Relaxed structures from a DFT study of Si2H6 adsorbed on Ir(111) precovered with 7.8 F per nm²

They can include metastable forms and reference structures, such as a clean host or a free molecule. Learned potentials proposed many of the starting structures, and made any amorphous part.

A slab (F8H6Ir96Si2), relaxed in rev-vdW-DF2 with the first 64 atoms held:
112
Lattice="10.9144 0 0 -5.4572 9.4522 0 0 0 30" pbc="T T F"
Ir 1.364 0.788 6
Ir 4.093 0.788 6
Ir 6.822 0.788 6
Ir 9.55 0.788 6
Ir 0 3.151 6
Ir 2.729 3.151 6
Ir 5.457 3.151 6
Ir 8.186 3.151 6
Ir -1.364 5.514 6
Ir 1.364 5.514 6
Ir 4.093 5.514 6
Ir 6.822 5.514 6
Ir -2.729 7.877 6
Ir 0 7.877 6
Ir 2.729 7.877 6
Ir 5.457 7.877 6
Ir 0 0 8.228
Ir 2.729 0 8.228
Ir 5.457 0 8.228
Ir 8.186 0 8.228
Ir -1.364 2.363 8.228
Ir 1.364 2.363 8.228
Ir 4.093 2.363 8.228
Ir 6.822 2.363 8.228
Ir -2.729 4.726 8.228
Ir 0 4.726 8.228
Ir 2.729 4.726 8.228
Ir 5.457 4.726 8.228
Ir -4.093 7.089 8.228
Ir -1.364 7.089 8.228
Ir 1.364 7.089 8.228
Ir 4.093 7.089 8.228
Ir 0 1.575 10.456
Ir 2.729 1.575 10.456
Ir 5.457 1.575 10.456
Ir 8.186 1.575 10.456
Ir -1.364 3.938 10.456
Ir 1.364 3.938 10.456
Ir 4.093 3.938 10.456
Ir 6.822 3.938 10.456
Ir -2.729 6.301 10.456
Ir 0 6.301 10.456
Ir 2.729 6.301 10.456
Ir 5.457 6.301 10.456
Ir -4.093 8.665 10.456
Ir -1.364 8.665 10.456
Ir 1.364 8.665 10.456
Ir 4.093 8.665 10.456
Ir 1.364 0.788 12.684
Ir 4.093 0.788 12.684
Ir 6.822 0.788 12.684
Ir 9.55 0.788 12.684
Ir 0 3.151 12.684
Ir 2.729 3.151 12.684
Ir 5.457 3.151 12.684
Ir 8.186 3.151 12.684
Ir -1.364 5.514 12.684
Ir 1.364 5.514 12.684
Ir 4.093 5.514 12.684
Ir 6.822 5.514 12.684
Ir -2.729 7.877 12.684
Ir 0 7.877 12.684
Ir 2.729 7.877 12.684
Ir 5.457 7.877 12.684
Ir 2.749 0.011 14.935
Ir 10.901 0.007 14.933
Ir 6.812 2.341 14.889
Ir -1.333 2.367 14.927
Ir 4.091 2.353 14.935
Ir -2.711 4.707 14.894
Ir 0.012 4.719 14.9
Ir 2.733 4.721 14.876
Ir 5.446 4.736 14.894
Ir -1.351 7.104 14.898
Ir 1.38 7.085 14.91
Ir 6.808 7.079 14.897
Ir 2.735 9.418 14.932
Ir 1.387 2.354 14.951
Ir 4.106 7.074 14.95
Ir 0.009 9.446 14.962
Ir 8.188 1.594 17.037
Ir 6.858 3.936 17.034
Ir -2.72 6.294 17.041
Ir -0.019 6.292 17.039
Ir -4.072 8.63 17.044
Ir -0.001 1.562 17.11
Ir 2.734 1.556 17.128
Ir 5.501 1.579 17.109
Ir 4.182 3.906 17.144
Ir -1.389 3.956 17.122
Ir 5.512 6.29 17.128
Ir -1.374 8.624 17.112
Ir 1.375 8.653 17.121
Ir 4.114 8.661 17.114
Ir 1.306 3.93 17.173
Ir 2.719 6.335 17.17
H 0.931 3.707 18.727
H 4.641 3.714 18.679
H 2.76 6.711 18.746
Si 2.779 4.669 18.871
F -0.016 1.541 19.04
F 5.594 1.622 19.046
F -1.421 8.527 19.041
F 1.363 8.628 19.05
F 4.143 8.672 19.042
F 2.752 1.616 19.07
F -1.455 4.022 19.077
F 5.523 6.206 19.092
Si 2.867 4.554 21.217
H 4.134 3.835 21.516
H 1.655 3.796 21.624
H 2.863 5.96 21.7

A slab (F8H6Ir96Si2), relaxed in rev-vdW-DF2 with the first 64 atoms held:
112
Lattice="10.9144 0 0 -5.4572 9.4522 0 0 0 30" pbc="T T F"
Ir 1.364 0.788 6
Ir 4.093 0.788 6
Ir 6.822 0.788 6
Ir 9.55 0.788 6
Ir 0 3.151 6
Ir 2.729 3.151 6
Ir 5.457 3.151 6
Ir 8.186 3.151 6
Ir -1.364 5.514 6
Ir 1.364 5.514 6
Ir 4.093 5.514 6
Ir 6.822 5.514 6
Ir -2.729 7.877 6
Ir 0 7.877 6
Ir 2.729 7.877 6
Ir 5.457 7.877 6
Ir 0 0 8.228
Ir 2.729 0 8.228
Ir 5.457 0 8.228
Ir 8.186 0 8.228
Ir -1.364 2.363 8.228
Ir 1.364 2.363 8.228
Ir 4.093 2.363 8.228
Ir 6.822 2.363 8.228
Ir -2.729 4.726 8.228
Ir 0 4.726 8.228
Ir 2.729 4.726 8.228
Ir 5.457 4.726 8.228
Ir -4.093 7.089 8.228
Ir -1.364 7.089 8.228
Ir 1.364 7.089 8.228
Ir 4.093 7.089 8.228
Ir 0 1.575 10.456
Ir 2.729 1.575 10.456
Ir 5.457 1.575 10.456
Ir 8.186 1.575 10.456
Ir -1.364 3.938 10.456
Ir 1.364 3.938 10.456
Ir 4.093 3.938 10.456
Ir 6.822 3.938 10.456
Ir -2.729 6.301 10.456
Ir 0 6.301 10.456
Ir 2.729 6.301 10.456
Ir 5.457 6.301 10.456
Ir -4.093 8.665 10.456
Ir -1.364 8.665 10.456
Ir 1.364 8.665 10.456
Ir 4.093 8.665 10.456
Ir 1.364 0.788 12.684
Ir 4.093 0.788 12.684
Ir 6.822 0.788 12.684
Ir 9.55 0.788 12.684
Ir 0 3.151 12.684
Ir 2.729 3.151 12.684
Ir 5.457 3.151 12.684
Ir 8.186 3.151 12.684
Ir -1.364 5.514 12.684
Ir 1.364 5.514 12.684
Ir 4.093 5.514 12.684
Ir 6.822 5.514 12.684
Ir -2.729 7.877 12.684
Ir 0 7.877 12.684
Ir 2.729 7.877 12.684
Ir 5.457 7.877 12.684
Ir 0.001 -0.001 14.867
Ir 8.165 0.013 14.931
Ir 4.12 2.347 14.909
Ir 1.366 2.362 14.867
Ir 9.529 2.375 14.932
Ir -0.021 4.738 14.931
Ir 2.73 4.725 14.867
Ir 5.484 4.71 14.909
Ir -4.067 7.074 14.907
Ir 1.344 7.101 14.931
Ir 4.094 7.088 14.867
Ir -2.702 9.437 14.907
Ir 6.825 2.361 14.975
Ir -2.725 4.724 14.974
Ir -1.361 7.087 14.973
Ir 0.003 9.45 14.974
Ir 4.139 8.638 17.05
Ir 0.045 1.549 17.05
Ir 2.689 1.598 17.056
Ir 5.418 1.597 17.121
Ir 8.227 1.552 17.11
Ir -1.323 3.915 17.108
Ir 1.409 3.913 17.05
Ir 4.053 3.961 17.056
Ir 6.783 3.961 17.121
Ir -2.768 6.324 17.117
Ir 0.04 6.279 17.11
Ir 2.773 6.275 17.05
Ir 5.417 6.324 17.055
Ir 1.406 8.64 17.106
Ir -4.133 8.687 17.055
Ir -1.404 8.686 17.118
F 8.27 1.526 19.022
F 5.369 1.622 19.033
F -1.273 3.883 19.021
F 6.736 3.991 19.032
F 0.085 6.259 19.028
F -2.83 6.361 19.031
F 1.464 8.61 19.02
F -1.463 8.712 19.033
H -1.455 5.26 21.181
H -0.003 8.971 21.222
H 1.459 7.05 21.699
H -2.857 7.157 21.879
Si 0.255 7.82 22.128
Si -1.629 6.36 22.166
H -1.719 5.799 23.549
H 0.457 8.306 23.526

A slab (F8H6Ir96Si2), relaxed in rev-vdW-DF2 with the first 64 atoms held:
112
Lattice="10.9144 0 0 -5.4572 9.4522 0 0 0 30" pbc="T T F"
Ir 1.364 0.788 6
Ir 4.093 0.788 6
Ir 6.822 0.788 6
Ir 9.55 0.788 6
Ir 0 3.151 6
Ir 2.729 3.151 6
Ir 5.457 3.151 6
Ir 8.186 3.151 6
Ir -1.364 5.514 6
Ir 1.364 5.514 6
Ir 4.093 5.514 6
Ir 6.822 5.514 6
Ir -2.729 7.877 6
Ir 0 7.877 6
Ir 2.729 7.877 6
Ir 5.457 7.877 6
Ir 0 0 8.228
Ir 2.729 0 8.228
Ir 5.457 0 8.228
Ir 8.186 0 8.228
Ir -1.364 2.363 8.228
Ir 1.364 2.363 8.228
Ir 4.093 2.363 8.228
Ir 6.822 2.363 8.228
Ir -2.729 4.726 8.228
Ir 0 4.726 8.228
Ir 2.729 4.726 8.228
Ir 5.457 4.726 8.228
Ir -4.093 7.089 8.228
Ir -1.364 7.089 8.228
Ir 1.364 7.089 8.228
Ir 4.093 7.089 8.228
Ir 0 1.575 10.456
Ir 2.729 1.575 10.456
Ir 5.457 1.575 10.456
Ir 8.186 1.575 10.456
Ir -1.364 3.938 10.456
Ir 1.364 3.938 10.456
Ir 4.093 3.938 10.456
Ir 6.822 3.938 10.456
Ir -2.729 6.301 10.456
Ir 0 6.301 10.456
Ir 2.729 6.301 10.456
Ir 5.457 6.301 10.456
Ir -4.093 8.665 10.456
Ir -1.364 8.665 10.456
Ir 1.364 8.665 10.456
Ir 4.093 8.665 10.456
Ir 1.364 0.788 12.684
Ir 4.093 0.788 12.684
Ir 6.822 0.788 12.684
Ir 9.55 0.788 12.684
Ir 0 3.151 12.684
Ir 2.729 3.151 12.684
Ir 5.457 3.151 12.684
Ir 8.186 3.151 12.684
Ir -1.364 5.514 12.684
Ir 1.364 5.514 12.684
Ir 4.093 5.514 12.684
Ir 6.822 5.514 12.684
Ir -2.729 7.877 12.684
Ir 0 7.877 12.684
Ir 2.729 7.877 12.684
Ir 5.457 7.877 12.684
Ir 4.1 2.344 14.934
Ir -1.362 2.365 14.893
Ir 1.399 2.352 14.901
Ir 6.796 2.369 14.932
Ir 0.001 4.719 14.886
Ir 2.747 4.733 14.885
Ir 5.465 4.722 14.914
Ir 8.179 4.707 14.92
Ir -4.086 7.096 14.89
Ir -1.363 7.102 14.907
Ir 1.373 7.099 14.893
Ir 4.094 7.077 14.928
Ir 2.737 9.419 14.936
Ir 5.46 9.418 14.934
Ir 2.736 0 14.964
Ir 5.469 0.001 14.964
Ir -0.012 1.59 17.041
Ir 8.225 1.575 17.043
Ir 1.347 3.933 17.037
Ir -2.698 6.29 17.035
Ir -0.003 6.272 17.035
Ir 2.699 1.598 17.11
Ir 5.476 1.578 17.108
Ir -1.337 3.931 17.116
Ir 6.858 3.92 17.123
Ir -1.354 8.623 17.114
Ir -4.089 8.655 17.106
Ir 1.384 8.65 17.114
Ir 4.104 8.679 17.128
Ir 4.075 3.91 17.189
Ir 2.668 6.28 17.227
Ir 5.525 6.3 17.162
H 2.125 6.472 18.729
H 6.109 6.46 18.657
H 4.097 3.515 18.759
Si 4.154 5.572 18.914
F 2.625 1.636 19.044
F 5.501 1.563 19.029
F -1.353 8.528 19.03
F -4.079 8.648 19.038
F 1.384 8.665 19.044
F -1.241 3.948 19.066
F 6.809 3.996 19.078
F 4.114 8.589 19.079
Si 4.297 5.688 21.258
H 5.549 6.444 21.522
H 4.345 4.283 21.742
H 3.074 6.408 21.7

A slab (F8H6Ir96Si2), relaxed in rev-vdW-DF2 with the first 64 atoms held:
112
Lattice="10.9144 0 0 -5.4572 9.4522 0 0 0 30" pbc="T T F"
Ir 1.364 0.788 6
Ir 4.093 0.788 6
Ir 6.822 0.788 6
Ir 9.55 0.788 6
Ir 0 3.151 6
Ir 2.729 3.151 6
Ir 5.457 3.151 6
Ir 8.186 3.151 6
Ir -1.364 5.514 6
Ir 1.364 5.514 6
Ir 4.093 5.514 6
Ir 6.822 5.514 6
Ir -2.729 7.877 6
Ir 0 7.877 6
Ir 2.729 7.877 6
Ir 5.457 7.877 6
Ir 0 0 8.228
Ir 2.729 0 8.228
Ir 5.457 0 8.228
Ir 8.186 0 8.228
Ir -1.364 2.363 8.228
Ir 1.364 2.363 8.228
Ir 4.093 2.363 8.228
Ir 6.822 2.363 8.228
Ir -2.729 4.726 8.228
Ir 0 4.726 8.228
Ir 2.729 4.726 8.228
Ir 5.457 4.726 8.228
Ir -4.093 7.089 8.228
Ir -1.364 7.089 8.228
Ir 1.364 7.089 8.228
Ir 4.093 7.089 8.228
Ir 0 1.575 10.456
Ir 2.729 1.575 10.456
Ir 5.457 1.575 10.456
Ir 8.186 1.575 10.456
Ir -1.364 3.938 10.456
Ir 1.364 3.938 10.456
Ir 4.093 3.938 10.456
Ir 6.822 3.938 10.456
Ir -2.729 6.301 10.456
Ir 0 6.301 10.456
Ir 2.729 6.301 10.456
Ir 5.457 6.301 10.456
Ir -4.093 8.665 10.456
Ir -1.364 8.665 10.456
Ir 1.364 8.665 10.456
Ir 4.093 8.665 10.456
Ir 1.364 0.788 12.684
Ir 4.093 0.788 12.684
Ir 6.822 0.788 12.684
Ir 9.55 0.788 12.684
Ir 0 3.151 12.684
Ir 2.729 3.151 12.684
Ir 5.457 3.151 12.684
Ir 8.186 3.151 12.684
Ir -1.364 5.514 12.684
Ir 1.364 5.514 12.684
Ir 4.093 5.514 12.684
Ir 6.822 5.514 12.684
Ir -2.729 7.877 12.684
Ir 0 7.877 12.684
Ir 2.729 7.877 12.684
Ir 5.457 7.877 12.684
Ir 0.013 0.011 14.866
Ir 8.178 0.016 14.926
Ir -1.357 2.358 14.913
Ir 1.369 2.366 14.912
Ir 4.102 2.368 14.943
Ir 0.006 4.722 14.915
Ir 2.723 4.71 14.883
Ir 5.468 4.702 14.905
Ir 8.174 4.729 14.92
Ir -4.068 7.085 14.908
Ir 1.351 7.083 14.933
Ir 4.093 7.079 14.871
Ir -2.704 9.448 14.91
Ir 5.463 0 14.966
Ir 6.826 2.365 14.967
Ir -1.354 7.078 14.963
Ir 2.776 6.3 17.044
Ir 5.437 6.327 17.043
Ir -4.116 8.649 17.045
Ir 4.134 8.623 17.035
Ir 2.738 1.538 17.089
Ir 8.214 1.548 17.11
Ir 5.463 1.567 17.126
Ir -1.394 3.964 17.144
Ir 6.823 3.953 17.104
Ir -2.758 6.313 17.101
Ir 0.028 6.29 17.113
Ir 1.414 8.636 17.098
Ir -1.376 8.659 17.116
Ir 0.032 1.496 17.235
Ir 4.133 3.951 17.221
Ir 1.398 3.931 17.255
H 0.073 0.892 18.729
H 2.812 1.356 18.677
H 4.681 3.929 18.748
H -1.768 4.197 18.714
Si -0.109 3.152 18.896
F 5.476 1.558 19.045
F -2.852 6.373 19.032
F -1.389 8.644 19.031
F 1.497 8.584 19.015
F 8.329 1.58 19.056
F 6.828 3.987 19.051
F 0.037 6.207 19.057
Si 2.775 4.139 19.16
F 2.844 5.562 19.909
H 2.784 3.144 20.263
H -0.158 3.115 20.376

A slab (F8H6Ir96Si2), relaxed in rev-vdW-DF2 with the first 64 atoms held:
112
Lattice="10.9144 0 0 -5.4572 9.4522 0 0 0 30" pbc="T T F"
Ir 1.364 0.788 6
Ir 4.093 0.788 6
Ir 6.822 0.788 6
Ir 9.55 0.788 6
Ir 0 3.151 6
Ir 2.729 3.151 6
Ir 5.457 3.151 6
Ir 8.186 3.151 6
Ir -1.364 5.514 6
Ir 1.364 5.514 6
Ir 4.093 5.514 6
Ir 6.822 5.514 6
Ir -2.729 7.877 6
Ir 0 7.877 6
Ir 2.729 7.877 6
Ir 5.457 7.877 6
Ir 0 0 8.228
Ir 2.729 0 8.228
Ir 5.457 0 8.228
Ir 8.186 0 8.228
Ir -1.364 2.363 8.228
Ir 1.364 2.363 8.228
Ir 4.093 2.363 8.228
Ir 6.822 2.363 8.228
Ir -2.729 4.726 8.228
Ir 0 4.726 8.228
Ir 2.729 4.726 8.228
Ir 5.457 4.726 8.228
Ir -4.093 7.089 8.228
Ir -1.364 7.089 8.228
Ir 1.364 7.089 8.228
Ir 4.093 7.089 8.228
Ir 0 1.575 10.456
Ir 2.729 1.575 10.456
Ir 5.457 1.575 10.456
Ir 8.186 1.575 10.456
Ir -1.364 3.938 10.456
Ir 1.364 3.938 10.456
Ir 4.093 3.938 10.456
Ir 6.822 3.938 10.456
Ir -2.729 6.301 10.456
Ir 0 6.301 10.456
Ir 2.729 6.301 10.456
Ir 5.457 6.301 10.456
Ir -4.093 8.665 10.456
Ir -1.364 8.665 10.456
Ir 1.364 8.665 10.456
Ir 4.093 8.665 10.456
Ir 1.364 0.788 12.684
Ir 4.093 0.788 12.684
Ir 6.822 0.788 12.684
Ir 9.55 0.788 12.684
Ir 0 3.151 12.684
Ir 2.729 3.151 12.684
Ir 5.457 3.151 12.684
Ir 8.186 3.151 12.684
Ir -1.364 5.514 12.684
Ir 1.364 5.514 12.684
Ir 4.093 5.514 12.684
Ir 6.822 5.514 12.684
Ir -2.729 7.877 12.684
Ir 0 7.877 12.684
Ir 2.729 7.877 12.684
Ir 5.457 7.877 12.684
Ir 8.168 -0.001 14.931
Ir 1.376 2.374 14.861
Ir 4.121 2.356 14.901
Ir 9.531 2.374 14.921
Ir -0.008 4.742 14.931
Ir 2.742 4.736 14.886
Ir 5.462 4.723 14.943
Ir -4.072 7.069 14.901
Ir 1.358 7.093 14.93
Ir 4.091 7.073 14.885
Ir -2.705 9.439 14.908
Ir 5.454 9.437 14.861
Ir 6.818 2.37 14.97
Ir 8.178 4.726 14.97
Ir -1.359 7.087 14.967
Ir 0.005 9.449 14.967
Ir 0.048 1.548 17.038
Ir 2.688 1.582 17.044
Ir 1.371 3.892 17.038
Ir -4.119 8.697 17.044
Ir 4.137 8.682 17.038
Ir 5.442 1.575 17.112
Ir 8.228 1.556 17.101
Ir -1.326 3.912 17.101
Ir 6.823 3.938 17.132
Ir -2.735 6.315 17.112
Ir 0.024 6.282 17.107
Ir -1.402 8.686 17.111
Ir 1.394 8.653 17.107
Ir 4.052 3.881 17.212
Ir 2.717 6.308 17.206
Ir 5.487 6.366 17.209
H 3.998 3.31 18.717
H 5.956 6.7 18.713
H 2.356 6.516 18.768
Si 4.15 5.483 18.921
F 8.303 1.508 19.018
F 5.432 1.558 19.037
F -1.248 3.87 19.018
F -2.726 6.332 19.037
F 0.034 6.258 19.031
F -1.472 8.727 19.027
F 1.419 8.657 19.031
F 6.76 3.974 19.065
Si 4.206 5.481 21.267
H 5.46 4.783 21.647
H 2.976 4.763 21.697
H 4.187 6.916 21.659
